Relaxed crystal structures

K2AgAs (Cmcm), relaxed in r2SCAN:
{"group": "Cmcm", "cell": {"a": 9.991, "b": 7.924, "c": 6.003}, "sites": [["K", "8g", 0.1711, 0.3572, 0.25], ["Ag", "4a", 0, 0, 0], ["As", "4c", 0, 0.7411, 0.25]]}
